Relaxed surfaces of Sr2PtGe (P21/m)

Miller indices refer to the conventional cell with roughly a = 5.9 Å, b = 4.6 Å, c = 8.9 Å, beta = 102.7°. A slab's termination, or an adsorbate's site, needn't be the most stable one. Unless it was free, the lattice is the bulk crystal's, which may come from another functional.

A (10-1) slab (4 Ge, 4 Pt and 8 Sr atoms), relaxed in RPBE:
16
Lattice="4.6782 0 0 0 9.6467 0 0 0 23.9163" pbc="T T F"
Sr 3.509 3.556 7.731
Sr 3.509 8.466 7.78
Ge 1.17 6.053 8.672
Pt 1.17 1.19 8.834
Pt 3.509 5.994 9.709
Ge 3.509 1.196 9.84
Sr 1.17 3.625 10.751
Sr 1.17 8.414 10.874
Sr 3.509 6.02 13.042
Sr 3.509 1.162 13.165
Ge 1.17 3.591 14.076
Pt 1.17 8.44 14.208
Pt 3.509 3.597 15.083
Ge 3.509 8.381 15.244
Sr 1.17 5.968 16.137
Sr 1.17 1.232 16.186

A (10-1) slab with CO added as an adsorbate (1 C, 8 Ge, 1 O, 8 Pt and 16 Sr atoms), relaxed in RPBE with the first 16 atoms held:
34
Lattice="9.3564 0 0 0 9.6467 0 0 0 23.9163" pbc="T T F"
Sr 3.509 3.556 6.481
Sr 8.187 3.556 6.481
Sr 3.509 8.466 6.53
Sr 8.187 8.466 6.53
Ge 1.17 6.053 7.422
Ge 5.848 6.053 7.422
Pt 1.17 1.19 7.584
Pt 5.848 1.19 7.584
Pt 3.509 5.994 8.459
Pt 8.187 5.994 8.459
Ge 3.509 1.196 8.59
Ge 8.187 1.196 8.59
Sr 1.17 3.625 9.501
Sr 5.848 3.625 9.501
Sr 1.17 8.414 9.624
Sr 5.848 8.414 9.624
Sr 3.509 5.981 11.739
Sr 8.187 6.054 11.829
Sr 3.509 1.253 11.91
Sr 8.187 1.151 11.982
Ge 1.215 3.532 12.803
Ge 5.802 3.532 12.803
Pt 1.125 8.401 12.987
Pt 5.892 8.401 12.987
Pt 8.187 3.647 13.769
Ge 3.509 8.348 13.882
Ge 8.187 8.39 14.143
Pt 3.509 3.592 14.152
Sr 1.153 5.888 14.911
Sr 5.864 5.888 14.911
Sr 1.24 1.22 15.044
Sr 5.778 1.22 15.044
C 3.509 3.127 16.001
O 3.509 2.066 16.652

A (10-1) slab with CO added as an adsorbate (1 C, 8 Ge, 1 O, 8 Pt and 16 Sr atoms), relaxed in RPBE with the first 16 atoms held:
34
Lattice="9.3564 0 0 0 9.6467 0 0 0 23.9163" pbc="T T F"
Sr 3.509 3.556 6.481
Sr 8.187 3.556 6.481
Sr 3.509 8.466 6.53
Sr 8.187 8.466 6.53
Ge 1.17 6.053 7.422
Ge 5.848 6.053 7.422
Pt 1.17 1.19 7.584
Pt 5.848 1.19 7.584
Pt 3.509 5.994 8.459
Pt 8.187 5.994 8.459
Ge 3.509 1.196 8.59
Ge 8.187 1.196 8.59
Sr 1.17 3.625 9.501
Sr 5.848 3.625 9.501
Sr 1.17 8.414 9.624
Sr 5.848 8.414 9.624
Sr 3.518 5.984 11.768
Sr 8.174 6.04 11.825
Sr 8.176 1.162 11.94
Sr 3.528 1.265 11.938
Ge 1.235 3.534 12.805
Ge 5.797 3.551 12.801
Pt 1.135 8.404 12.973
Pt 5.869 8.406 12.982
Pt 8.197 3.629 13.756
Ge 3.503 8.366 13.929
Ge 8.18 8.389 14.099
Pt 3.5 3.589 14.239
Sr 1.16 5.889 14.914
Sr 5.845 5.898 14.926
Sr 1.162 1.215 14.957
Sr 5.869 1.255 15.042
C 3.924 3.355 16.075
O 4.4 2.57 16.891

A (10-1) slab with CO added as an adsorbate (1 C, 8 Ge, 1 O, 8 Pt and 16 Sr atoms), relaxed in RPBE with the first 16 atoms held:
34
Lattice="9.3564 0 0 0 9.6467 0 0 0 23.9163" pbc="T T F"
Sr 3.509 3.556 6.481
Sr 8.187 3.556 6.481
Sr 3.509 8.466 6.53
Sr 8.187 8.466 6.53
Ge 1.17 6.053 7.422
Ge 5.848 6.053 7.422
Pt 1.17 1.19 7.584
Pt 5.848 1.19 7.584
Pt 3.509 5.994 8.459
Pt 8.187 5.994 8.459
Ge 3.509 1.196 8.59
Ge 8.187 1.196 8.59
Sr 1.17 3.625 9.501
Sr 5.848 3.625 9.501
Sr 1.17 8.414 9.624
Sr 5.848 8.414 9.624
Sr 3.509 5.936 11.809
Sr 3.509 1.209 11.878
Sr 8.187 1.161 11.942
Sr 8.187 6.041 11.877
Ge 1.218 3.67 12.81
Ge 5.799 3.67 12.81
Pt 1.132 8.496 12.997
Pt 5.885 8.496 12.997
Pt 8.187 3.598 13.789
Ge 3.509 8.424 13.906
Ge 8.187 8.41 14.125
Pt 3.509 3.612 14.175
Sr 1.145 1.346 14.969
Sr 5.873 1.346 14.969
Sr 1.24 6.003 15.009
Sr 5.777 6.003 15.009
C 3.509 4.094 16.018
O 3.509 5.136 16.688

A (10-1) slab (8 Ge, 8 Pt and 16 Sr atoms), relaxed in RPBE with the first 16 atoms held:
32
Lattice="9.3564 0 0 0 9.6467 0 0 0 23.9163" pbc="T T F"
Sr 3.509 3.556 6.481
Sr 8.187 3.556 6.481
Sr 3.509 8.466 6.53
Sr 8.187 8.466 6.53
Ge 1.17 6.053 7.422
Ge 5.848 6.053 7.422
Pt 1.17 1.19 7.584
Pt 5.848 1.19 7.584
Pt 3.509 5.994 8.459
Pt 8.187 5.994 8.459
Ge 3.509 1.196 8.59
Ge 8.187 1.196 8.59
Sr 1.17 3.625 9.501
Sr 5.848 3.625 9.501
Sr 1.17 8.414 9.624
Sr 5.848 8.414 9.624
Sr 3.507 6.019 11.791
Sr 8.184 6.04 11.803
Sr 3.505 1.168 11.919
Sr 8.183 1.156 11.923
Ge 1.172 3.585 12.826
Ge 5.842 3.587 12.827
Pt 1.162 8.429 12.956
Pt 5.853 8.431 12.952
Pt 8.186 3.596 13.83
Pt 3.506 3.588 13.858
Ge 3.509 8.381 14
Ge 8.185 8.388 14.035
Sr 1.173 1.215 14.944
Sr 5.841 1.216 14.943
Sr 1.171 5.959 14.895
Sr 5.84 5.961 14.894
